Relaxed structures from a DFT study of an O vacancy near the interface of amorphous HfO2 on amorphous InGaZn4O7

They can include metastable forms and reference structures, such as a clean host or a free molecule. Learned potentials proposed many of the starting structures, and made any amorphous part.

A periodic cell (Ga11Hf40In11O156Zn44, charge +1, net moment 1 μB), relaxed in r2SCAN:
262
Lattice="11 0 0 0 11 0 0 0 26.5684" pbc="T T T"
O 4.481 8.561 0.041
O 3.013 6.437 0.584
O 0.045 7.135 0.667
In 1.533 2.548 0.814
O 6.795 8.971 0.915
O 9.729 9.498 0.993
Zn 0.13 10.841 1.022
O 1.936 9.993 1.082
O 6.168 5.565 1.24
Zn 7.348 7.115 1.182
Zn 5.884 1.831 1.447
O 1.306 4.486 1.444
Zn 2.924 8.364 1.361
O 5.234 10.982 1.488
In 7.98 10.53 1.613
Zn 3.345 0.054 2.043
O 10.864 1.6 1.988
Zn 4.425 5.972 1.966
O 7.786 1.485 2.251
Zn 10.182 7.927 2.284
O 2.644 1.837 2.432
O 5.343 3.311 2.521
O 8.887 4.149 2.645
Zn 5.556 9.124 2.553
Ga 9.296 2.385 2.749
Zn 6.912 4.379 2.666
O 8.415 7.268 2.811
O 4.218 7.798 2.804
Zn 1.441 5.175 3.208
O 3.428 5.423 3.582
O 7.045 9.971 3.584
Zn 0.978 1.839 3.684
In 3.719 3.218 3.741
O 0.102 6.504 3.673
O 10.28 9.172 3.95
O 3.976 10.56 3.91
In 9.022 5.711 4.134
Zn 5.76 0.252 4.365
O 1.697 3.523 4.405
O 9.942 1.883 4.483
O 2.187 8.366 4.513
Zn 8.216 8.743 4.533
O 7.06 4.894 4.584
Ga 3.591 7.037 4.587
Zn 10.152 10.955 4.715
Ga 0.42 7.941 4.8
O 5.026 2.064 4.997
O 1.276 0.312 5.059
Ga 2.744 10.04 5.123
Zn 6.371 3.37 5.462
O 5.057 7.407 5.634
O 8.267 7.2 5.68
Zn 1.043 4.69 5.9
O 10.043 4.96 5.858
Zn 9.56 3.065 6.092
Zn 6.51 6.153 6.074
O 8.877 10.372 6.071
O 2.387 6.107 6.213
O 5.991 10.857 6.358
Ga 1.182 1.357 6.621
O 0.106 7.931 6.6
O 7.762 2.419 6.703
Zn 5.358 8.989 6.699
Zn 4.673 1.333 6.755
O 3.288 9.498 6.842
Ga 7.681 0.506 6.899
O 0.456 3.001 6.914
O 5.345 4.511 6.851
In 9.463 6.564 7.325
Zn 10.194 9.574 7.345
O 2.852 1.136 7.374
Zn 3.695 5.29 7.449
Zn 1.994 7.668 7.544
O 0.087 0.314 7.691
O 7.633 5.514 7.947
O 6.346 8.341 8.3
In 6.588 3.651 8.39
Ga 2.674 10.47 8.435
O 5.217 2.031 8.504
O 7.709 0.28 8.719
Zn 0.637 3.884 8.708
O 10.678 5.564 8.74
O 9.394 8.402 8.731
O 3.479 6.9 8.815
O 1.48 9.1 8.843
O 2.6 4.158 8.857
Zn 3.308 2.372 9.198
Ga 0.247 0.936 9.433
Zn 4.629 8.364 9.37
Zn 5.778 0.53 9.561
In 6.726 6.454 9.562
O 4.217 10.263 9.556
O 2.055 0.785 9.81
In 7.7 9.348 9.762
O 10.724 2.609 9.868
O 5.329 4.908 10.017
In 10.917 8.937 10.26
Zn 8.276 1.381 10.391
O 7.36 3.134 10.403
In 3.274 5.505 10.418
O 10.119 10.886 10.386
Ga 10.271 5.906 10.47
O 6.053 8.014 10.804
O 8.414 6.133 10.873
O 6.919 0.001 11.078
O 4.013 2.152 11.064
O 0.526 7.121 11.064
Zn 5.555 3.372 11.333
In 3.371 0.03 11.481
O 8.917 8.879 11.49
Zn 8.398 4.28 11.627
Zn 10.788 2.642 11.826
O 10.402 4.57 11.765
O 1.628 9.844 11.919
O 2.255 4.626 12.092
O 3.699 6.901 12.094
Zn 2.067 7.982 12.081
Zn 9.355 10.642 12.216
O 9.084 1.63 12.267
Zn 2.706 2.697 12.456
Zn 8.245 7.392 12.504
Ga 5.16 7.987 12.463
O 4.701 9.764 12.57
Zn 6.366 10.797 12.917
Zn 0.589 5.521 13.04
O 5.135 4.048 13.143
O 0.967 1.848 13.173
O 6.468 7.082 13.426
O 3.701 0.981 13.468
Zn 1.026 10.864 13.544
O 8.175 4.148 13.575
Zn 3.507 5.204 13.56
O 1.332 7.268 13.727
O 6.523 1.633 13.751
Ga 8.243 2.305 13.803
O 9.484 6.732 13.872
O 10.188 10.052 13.877
Zn 6.462 5.117 13.985
Zn 10.669 8.192 14.294
O 7.133 9.623 14.303
O 2.963 3.271 14.433
Zn 4.035 10.362 14.632
Hf 4.81 2.291 14.653
O 10.981 4.398 14.69
O 4.432 8.386 14.818
O 2.042 10.023 15.017
O 9.246 1.534 15.134
Hf 1.144 2.836 15.1
Hf 9.27 5.34 15.327
O 3.085 5.931 15.355
Hf 2.486 7.866 15.356
Hf 8.715 10.373 15.369
Hf 6.472 7.904 15.494
O 7.25 5.955 15.616
O 4.785 0.778 16.036
O 5.171 3.866 15.96
O 0.557 7.973 16.136
O 8.23 3.817 16.222
O 8.424 8.392 16.151
O 0.757 1.312 16.269
O 7.572 0.471 16.624
O 10.198 10.065 16.665
O 1.979 3.534 16.883
Hf 3.502 4.853 17.031
O 5.282 6.542 16.975
O 5.872 9.121 17.026
Hf 1.259 10.389 16.991
Hf 8.809 2.116 17.15
O 9.776 6.068 17.151
O 2.8 8.798 17.196
Hf 6.611 4.674 17.326
Hf 10.042 8.08 17.465
Hf 5.84 0.106 17.678
O 10.312 3.518 17.989
Hf 4.424 7.985 18.108
O 2.087 0.629 18.303
O 7.241 2.783 18.256
O 10.114 1.055 18.362
Hf 1.004 2.284 18.402
O 2.971 6.255 18.405
O 4.891 4.261 18.46
O 7.652 5.757 18.738
O 0.284 9.415 18.679
O 4.622 9.914 18.916
O 7.394 0.169 19.11
Hf 9.589 5.063 19.14
O 8.728 8.605 19.068
O 5.076 1.505 19.218
O 2.275 3.737 19.39
O 0.27 6.837 19.377
Hf 9.329 10.647 19.499
O 5.52 7.425 19.779
Hf 4.194 3.242 20.057
Hf 1.807 5.628 20.11
Hf 7.551 7.43 20.19
Hf 7.156 1.98 20.295
O 8.679 3.534 20.272
Hf 0.911 8.731 20.444
O 0.576 1.884 20.479
Hf 4.276 10.939 20.534
O 10.939 4.61 20.7
O 2.294 10.276 20.741
O 2.586 7.545 20.777
O 8.882 1.036 20.89
O 8.965 6.252 20.908
O 5.918 3.518 21.064
O 10.525 10.103 21.104
O 3.355 1.676 21.184
O 3.625 5.069 21.261
O 6.024 0.58 21.45
Hf 10.001 2.657 21.511
Hf 4.517 7.284 21.562
O 7.519 8.771 21.677
O 4.757 9.309 21.813
Hf 1.628 0.813 21.908
O 10.914 7.841 22.151
O 6.188 6.303 22.316
O 1.378 5.798 22.353
Hf 10.222 5.814 22.41
O 7.779 2.611 22.62
Hf 6.482 10.139 22.745
O 1.721 3.039 22.863
Hf 6.584 4.207 22.918
O 10.845 1.08 22.982
O 1.345 9.678 23.122
Hf 10.059 9.883 23.123
O 10.299 3.853 23.157
Hf 2.871 4.544 23.159
O 3.63 7.182 23.346
O 8.301 10.91 23.428
O 8.378 5.535 23.484
Hf 1.569 7.612 23.471
O 4.681 3.571 23.58
O 2.504 0.83 23.805
O 8.94 8.362 23.97
O 5.746 0.598 24.226
Hf 7.279 7.16 24.178
O 6.093 8.86 24.396
Hf 0.497 2.452 24.505
Hf 7.756 1.513 24.615
O 0.045 6.766 24.615
Hf 4.109 1.894 24.827
O 2.469 5.647 24.815
O 7.226 3.598 24.908
Zn 9.162 4.157 24.901
O 5.703 6.036 25.033
O 9.538 2.078 25.106
O 10.804 9.777 25.054
O 2.278 8.377 25.224
Hf 1.912 10.397 25.162
Hf 3.995 7.081 25.422
O 2.434 2.961 25.46
O 0.001 4.123 25.696
O 3.756 0.091 25.835
Hf 9.914 8.117 25.829
O 0.865 0.976 26.049
O 8.233 6.98 25.984
Hf 5.611 10.177 26.085
O 7.372 0.323 26.239
Zn 5.984 4.397 26.23
O 5.178 2.602 26.333
Hf 1.12 5.671 26.391

A periodic cell (Ga11Hf40In11O156Zn44, charge +2), relaxed in r2SCAN:
262
Lattice="11 0 0 0 11 0 0 0 26.5684" pbc="T T T"
O 4.335 8.625 0.145
O 10.932 7.027 0.485
O 2.942 6.408 0.686
O 9.73 9.414 0.825
O 6.77 8.912 0.869
In 1.485 2.429 0.978
Zn 7.384 7.059 1.062
O 6.222 5.503 1.244
Zn 0.149 10.682 1.196
Zn 5.999 1.772 1.333
O 1.905 9.932 1.429
O 1.221 4.41 1.511
Zn 2.887 8.319 1.541
In 8.007 10.452 1.537
O 5.18 10.979 1.512
Zn 4.489 5.943 1.968
O 10.87 1.491 2.093
Zn 10.174 7.84 2.144
Zn 3.357 0.001 2.202
O 7.829 1.383 2.286
O 5.332 3.223 2.393
Zn 5.588 9.06 2.517
O 2.646 1.781 2.56
O 8.891 4.065 2.663
Zn 6.905 4.295 2.651
O 8.432 7.205 2.739
Ga 9.302 2.309 2.816
O 4.274 7.735 2.867
Zn 1.488 5.147 3.244
O 7.073 9.912 3.539
O 3.48 5.373 3.59
O 0.122 6.496 3.608
In 3.783 3.185 3.732
Zn 0.992 1.821 3.8
O 10.273 9.162 3.869
O 4.03 10.518 4.022
In 9.035 5.669 4.1
Zn 5.83 0.205 4.357
O 1.753 3.509 4.451
O 2.207 8.33 4.525
Zn 8.243 8.678 4.456
O 9.969 1.852 4.551
O 7.06 4.858 4.563
Ga 3.621 6.99 4.625
Ga 0.414 7.941 4.736
Zn 10.162 10.906 4.742
O 5.094 2.048 4.984
O 1.283 0.257 5.114
Ga 2.757 9.993 5.175
Zn 6.423 3.347 5.5
O 8.289 7.163 5.638
O 5.07 7.369 5.694
O 10.068 4.949 5.842
Zn 1.073 4.68 5.92
Zn 9.59 3.06 6.137
Zn 6.536 6.123 6.071
O 8.9 10.346 6.1
O 2.421 6.091 6.223
O 6.031 10.839 6.358
O 0.113 7.926 6.546
Ga 1.2 1.341 6.654
Zn 4.703 1.305 6.737
O 7.794 2.408 6.735
Zn 5.389 8.975 6.719
Ga 7.713 0.485 6.93
O 0.493 2.998 6.93
O 5.365 4.491 6.864
O 3.305 9.455 6.887
In 9.481 6.57 7.31
O 2.882 1.112 7.376
Zn 10.24 9.556 7.377
Zn 3.729 5.298 7.478
Zn 2.008 7.675 7.532
O 0.074 0.327 7.701
O 7.64 5.522 7.954
O 6.365 8.347 8.329
In 6.586 3.659 8.426
O 5.24 2.019 8.484
Ga 2.678 10.46 8.46
O 7.708 0.276 8.745
Zn 0.658 3.9 8.723
O 10.698 5.583 8.731
O 9.418 8.385 8.746
O 3.489 6.908 8.826
O 1.441 9.111 8.812
O 2.622 4.16 8.874
Zn 3.332 2.368 9.194
Ga 0.238 0.944 9.441
Zn 4.644 8.365 9.411
Zn 5.755 0.544 9.605
In 6.75 6.47 9.583
O 4.202 10.256 9.589
O 2.048 0.792 9.81
O 10.682 2.62 9.813
In 7.724 9.355 9.784
O 5.347 4.915 10.022
In 10.955 8.957 10.316
Zn 8.261 1.376 10.427
O 7.366 3.143 10.418
In 3.286 5.528 10.441
O 10.107 10.896 10.387
Ga 10.281 5.938 10.462
O 6.055 8.011 10.83
O 8.428 6.145 10.88
O 4.07 2.123 11.036
O 6.903 0 11.092
O 0.542 7.125 11.089
Zn 5.568 3.381 11.366
In 3.326 0.009 11.514
O 8.936 8.884 11.497
Zn 8.409 4.298 11.649
O 10.407 4.582 11.735
Zn 10.762 2.658 11.765
O 1.582 9.82 11.929
O 2.282 4.617 12.08
O 3.704 6.906 12.1
Zn 2.065 7.98 12.192
Zn 9.394 10.654 12.232
O 9.075 1.635 12.296
Zn 2.744 2.696 12.399
Zn 8.285 7.411 12.545
Ga 5.17 7.97 12.515
O 4.689 9.749 12.592
Zn 6.354 10.812 12.932
O 1.011 1.86 12.972
Zn 0.559 5.485 13.066
O 5.13 4.036 13.177
O 6.518 7.072 13.425
O 3.707 0.972 13.453
O 8.17 4.152 13.588
Zn 3.477 5.169 13.6
Zn 1.033 10.893 13.677
O 6.533 1.645 13.787
O 1.372 7.153 13.8
Ga 8.26 2.314 13.859
O 9.517 6.722 13.909
O 10.18 10.023 13.878
Zn 6.463 5.127 13.979
Zn 10.734 8.176 14.316
O 7.12 9.64 14.298
O 2.938 3.242 14.435
Zn 4.049 10.283 14.594
Hf 4.793 2.261 14.672
O 10.909 4.322 14.652
O 4.474 8.252 14.789
O 2.152 9.754 14.899
Hf 1.105 2.727 14.966
O 9.294 1.586 15.201
Hf 8.7 10.407 15.348
Hf 9.259 5.309 15.352
O 3.108 5.788 15.433
Hf 2.545 7.745 15.456
Hf 6.452 7.886 15.531
O 0.973 0.897 15.597
O 7.233 5.936 15.623
O 4.727 0.716 16.025
O 5.095 3.78 16.07
O 8.415 8.414 16.12
O 0.601 8.003 16.181
O 8.199 3.82 16.294
O 7.486 0.543 16.541
O 10.203 10.07 16.603
O 1.749 3.358 16.828
Hf 1.274 10.331 16.857
O 5.847 9.147 17.036
Hf 3.371 4.615 17.073
O 5.376 6.618 17.056
O 9.799 6.084 17.168
O 2.852 8.818 17.234
Hf 8.686 2.11 17.255
Hf 6.574 4.783 17.408
Hf 9.998 8.126 17.414
Hf 5.805 0.106 17.652
O 1.921 0.734 18.109
O 10.177 1.081 18.245
O 2.936 6.248 18.249
Hf 4.432 7.975 18.215
O 10.169 3.568 18.27
O 7.258 2.945 18.42
Hf 0.899 2.35 18.537
O 4.847 4.325 18.523
O 0.241 9.454 18.66
O 7.668 5.864 18.784
O 8.723 8.744 18.939
O 7.514 0.341 18.997
O 4.7 9.919 18.983
O 5.037 1.534 19.207
O 2.309 3.835 19.229
Hf 9.545 5.225 19.205
O 0.257 6.864 19.448
Hf 9.396 10.69 19.553
O 5.627 7.46 19.859
Hf 1.931 5.745 19.995
Hf 4.179 3.276 20.126
Hf 7.173 1.978 20.316
Hf 7.61 7.829 20.321
Hf 1.055 8.821 20.335
Hf 4.272 0.022 20.535
O 2.835 7.655 20.489
O 0.629 2.068 20.57
O 2.329 10.361 20.565
O 9.068 1.337 20.737
O 8.468 3.818 20.709
O 10.903 4.704 20.796
O 8.895 6.524 21.013
O 5.901 3.476 21.08
O 10.862 10.422 21.089
O 3.249 1.716 21.236
O 3.518 5.015 21.256
O 8.32 9.651 21.298
O 6.092 0.535 21.368
Hf 10.094 2.857 21.655
Hf 4.682 7.453 21.689
Hf 1.522 0.718 21.885
O 4.605 9.491 21.888
O 0.002 8.172 22.064
O 1.448 6.125 22.193
O 6.631 8.145 22.176
Hf 10.388 6.136 22.307
Hf 7.239 4.23 22.452
O 7.638 2.296 22.689
O 6.146 5.915 22.691
Hf 6.486 10.17 22.749
Hf 9.749 9.967 22.855
O 10.698 1.176 22.974
O 0.983 3.481 23.05
Hf 2.642 4.592 23.127
O 9.318 4.59 23.052
O 1.831 9.822 23.091
O 3.602 7.313 23.391
O 4.151 3.409 23.535
Hf 1.589 7.842 23.465
O 8.824 8.166 23.704
O 8.167 10.899 23.691
O 2.166 1.149 23.867
Hf 6.982 7.217 24.142
O 5.617 0.562 24.185
O 10.996 6.746 24.359
O 6.024 8.914 24.532
O 7.301 3.991 24.643
Hf 7.487 1.665 24.679
Hf 0.409 2.287 24.673
O 10.778 9.635 24.652
Hf 4.013 1.957 24.845
O 2.42 5.644 24.834
O 9.384 2.169 25.069
Zn 9.168 4.232 25.07
Hf 1.848 10.434 25.099
O 5.56 6.238 25.295
O 2.088 8.404 25.333
Hf 3.837 7.143 25.52
Hf 9.882 8.036 25.565
O 10.969 4.09 25.68
O 3.627 0.071 25.777
O 2.403 2.898 25.755
O 8.229 6.86 25.807
O 5.567 2.566 26.044
O 0.727 0.817 26.142
Zn 6.033 4.502 26.086
Hf 5.508 10.192 26.113
O 7.234 0.375 26.308
Hf 1.121 5.562 26.451

A periodic cell (Ga11Hf40In11O156Zn44, charge +2), relaxed in HSE06:
262
Lattice="11 0 0 0 11 0 0 0 26.5684" pbc="T T T"
O 4.344 8.614 0.128
O 10.938 7.018 0.472
O 2.946 6.401 0.662
O 9.735 9.41 0.829
O 6.778 8.905 0.86
In 1.5 2.425 0.968
Zn 7.39 7.044 1.051
O 6.22 5.492 1.24
Zn 0.17 10.674 1.184
Zn 6.003 1.759 1.333
O 1.24 4.403 1.486
Zn 2.894 8.31 1.517
O 1.908 9.917 1.488
In 8.01 10.441 1.518
O 5.173 10.965 1.501
Zn 4.489 5.952 1.963
O 10.894 1.497 2.077
Zn 10.189 7.824 2.142
Zn 3.357 0.003 2.223
O 7.862 1.36 2.26
O 5.36 3.198 2.422
O 2.66 1.795 2.544
Zn 5.587 9.067 2.504
O 8.902 4.051 2.67
Zn 6.914 4.297 2.654
O 8.45 7.176 2.734
Ga 9.321 2.297 2.798
O 4.274 7.737 2.862
Zn 1.504 5.135 3.221
O 7.081 9.9 3.527
O 3.495 5.369 3.589
O 0.136 6.482 3.614
In 3.797 3.18 3.727
Zn 1.007 1.817 3.795
O 10.281 9.143 3.88
O 4.033 10.515 4.038
In 9.05 5.645 4.101
Zn 5.833 0.182 4.379
O 1.773 3.507 4.436
Zn 8.254 8.627 4.396
O 9.983 1.842 4.529
O 7.081 4.842 4.567
Ga 3.633 6.987 4.62
O 2.213 8.316 4.554
Ga 0.421 7.923 4.744
Zn 10.165 10.896 4.742
O 5.087 2.057 4.997
O 1.299 0.257 5.118
Ga 2.761 9.982 5.185
Zn 6.428 3.343 5.518
O 8.307 7.143 5.631
O 5.082 7.369 5.681
O 10.078 4.935 5.837
Zn 1.086 4.66 5.912
Zn 9.607 3.041 6.124
Zn 6.545 6.117 6.055
O 8.919 10.376 6.117
O 2.432 6.072 6.231
O 6.043 10.838 6.368
O 0.111 7.908 6.55
Ga 1.217 1.321 6.666
Zn 4.71 1.305 6.746
O 7.807 2.403 6.743
Zn 5.394 8.965 6.732
Ga 7.719 0.489 6.943
O 0.509 2.977 6.927
O 5.388 4.497 6.883
O 3.313 9.453 6.894
In 9.487 6.549 7.303
O 2.893 1.095 7.387
Zn 10.229 9.543 7.368
Zn 3.737 5.291 7.494
Zn 2.02 7.66 7.537
O 0.118 0.293 7.718
O 7.656 5.516 7.977
O 6.367 8.338 8.346
In 6.593 3.663 8.437
O 5.258 2.022 8.491
Ga 2.685 10.446 8.473
Zn 0.665 3.89 8.725
O 10.694 5.571 8.732
O 9.413 8.375 8.742
O 7.713 0.26 8.753
O 3.501 6.89 8.842
O 1.464 9.088 8.831
O 2.633 4.15 8.897
Zn 3.345 2.354 9.205
Ga 0.264 0.922 9.45
Zn 4.649 8.352 9.433
Zn 5.757 0.528 9.598
In 6.764 6.464 9.588
O 4.208 10.245 9.601
O 2.069 0.776 9.819
O 10.713 2.595 9.815
In 7.725 9.347 9.786
O 5.364 4.916 10.031
In 10.943 8.939 10.284
Zn 8.251 1.369 10.436
O 7.369 3.139 10.417
O 10.138 10.873 10.391
In 3.312 5.518 10.451
Ga 10.28 5.933 10.458
O 6.074 7.994 10.833
O 8.432 6.133 10.88
O 4.077 2.107 11.047
O 0.516 7.136 11.09
O 6.91 10.989 11.089
Zn 5.568 3.37 11.37
O 8.931 8.876 11.481
In 3.338 10.998 11.525
Zn 8.425 4.289 11.644
O 10.42 4.576 11.722
Zn 10.766 2.647 11.764
O 1.607 9.833 11.95
O 2.307 4.622 12.088
O 3.706 6.929 12.065
Zn 2.055 7.979 12.181
Zn 9.412 10.634 12.223
O 9.079 1.625 12.293
Zn 2.753 2.694 12.407
Zn 8.291 7.404 12.54
Ga 5.174 7.966 12.507
O 4.698 9.741 12.597
Zn 6.352 10.812 12.93
O 1.02 1.868 12.979
Zn 0.553 5.481 13.072
O 5.138 4.032 13.188
O 6.515 7.073 13.427
O 3.727 0.965 13.457
O 8.178 4.142 13.583
Zn 3.476 5.142 13.628
Zn 1.041 10.885 13.683
O 6.539 1.643 13.788
Ga 8.263 2.307 13.85
O 1.38 7.152 13.797
O 9.522 6.71 13.91
O 10.178 10.017 13.879
Zn 6.481 5.126 13.973
Zn 10.737 8.169 14.317
O 7.127 9.642 14.302
O 2.946 3.226 14.446
Zn 4.049 10.275 14.603
Hf 4.801 2.255 14.677
O 10.91 4.313 14.659
O 4.472 8.241 14.798
O 2.156 9.752 14.922
Hf 1.109 2.719 14.969
O 9.281 1.583 15.198
Hf 9.261 5.304 15.358
Hf 8.704 10.404 15.351
O 3.096 5.781 15.454
Hf 2.543 7.739 15.456
Hf 6.456 7.885 15.523
O 0.966 0.891 15.595
O 7.241 5.934 15.621
O 4.743 0.715 16.027
O 5.089 3.776 16.081
O 8.422 8.411 16.111
O 0.6 8 16.179
O 8.197 3.823 16.295
O 7.499 0.536 16.554
O 10.203 10.062 16.604
O 1.744 3.349 16.829
Hf 1.271 10.324 16.858
O 5.851 9.142 17.03
Hf 3.368 4.602 17.089
O 5.391 6.613 17.053
Hf 8.694 2.112 17.247
O 9.803 6.081 17.178
O 2.853 8.797 17.239
Hf 6.57 4.778 17.402
Hf 9.995 8.123 17.406
Hf 5.816 0.099 17.652
O 1.913 0.73 18.105
O 10.175 1.075 18.237
Hf 4.449 7.973 18.202
O 10.167 3.557 18.26
O 2.956 6.241 18.268
O 7.262 2.929 18.412
Hf 0.894 2.342 18.538
O 4.853 4.315 18.529
O 0.239 9.437 18.654
O 7.665 5.85 18.783
O 8.724 8.734 18.932
O 7.51 0.321 19.003
O 4.71 9.912 18.978
O 5.044 1.523 19.205
O 2.318 3.827 19.21
Hf 9.528 5.203 19.21
O 0.287 6.861 19.483
Hf 9.399 10.68 19.542
O 5.63 7.467 19.862
Hf 1.947 5.737 19.999
Hf 4.182 3.264 20.125
Hf 7.178 1.965 20.304
Hf 7.615 7.828 20.318
Hf 1.058 8.807 20.331
Hf 4.275 0.021 20.525
O 2.839 7.642 20.519
O 0.62 2.061 20.571
O 2.336 10.349 20.558
O 9.075 1.329 20.71
O 8.462 3.813 20.702
O 10.889 4.686 20.795
O 8.908 6.524 20.99
O 5.902 3.445 21.093
O 10.865 10.403 21.076
O 3.245 1.704 21.217
O 3.497 4.964 21.262
O 8.332 9.643 21.292
O 6.092 0.534 21.366
Hf 10.072 2.836 21.663
Hf 4.683 7.489 21.687
Hf 1.516 0.706 21.865
O 4.61 9.504 21.893
O 0.01 8.155 22.062
O 1.451 6.102 22.196
O 6.635 8.154 22.169
Hf 10.391 6.124 22.284
Hf 7.235 4.212 22.452
O 7.719 2.288 22.67
O 6.189 5.919 22.694
Hf 6.495 10.173 22.744
Hf 9.763 9.952 22.847
O 10.704 1.146 22.968
O 0.957 3.461 23.045
O 9.296 4.609 23.049
Hf 2.624 4.559 23.124
O 1.82 9.803 23.07
O 3.613 7.312 23.385
O 4.144 3.4 23.54
Hf 1.593 7.819 23.456
O 8.829 8.171 23.704
O 8.178 10.885 23.684
O 2.169 1.136 23.844
Hf 6.993 7.223 24.136
O 5.639 0.577 24.175
O 10.999 6.74 24.35
O 6.03 8.921 24.519
O 7.291 3.928 24.64
O 10.789 9.62 24.648
Hf 7.513 1.642 24.664
Hf 0.419 2.27 24.67
Hf 4.02 1.943 24.842
O 2.421 5.644 24.815
Zn 9.169 4.211 25.05
O 9.402 2.156 25.068
Hf 1.853 10.424 25.06
O 5.571 6.237 25.284
O 2.102 8.4 25.315
Hf 3.844 7.135 25.504
Hf 9.89 8.027 25.557
O 3.636 0.051 25.742
O 2.385 2.877 25.733
O 10.973 4.08 25.67
O 8.239 6.85 25.794
O 0.75 0.795 26.131
O 5.521 2.564 26.068
Zn 6.026 4.49 26.073
Hf 5.514 10.184 26.11
O 7.234 0.374 26.302
Hf 1.123 5.553 26.43
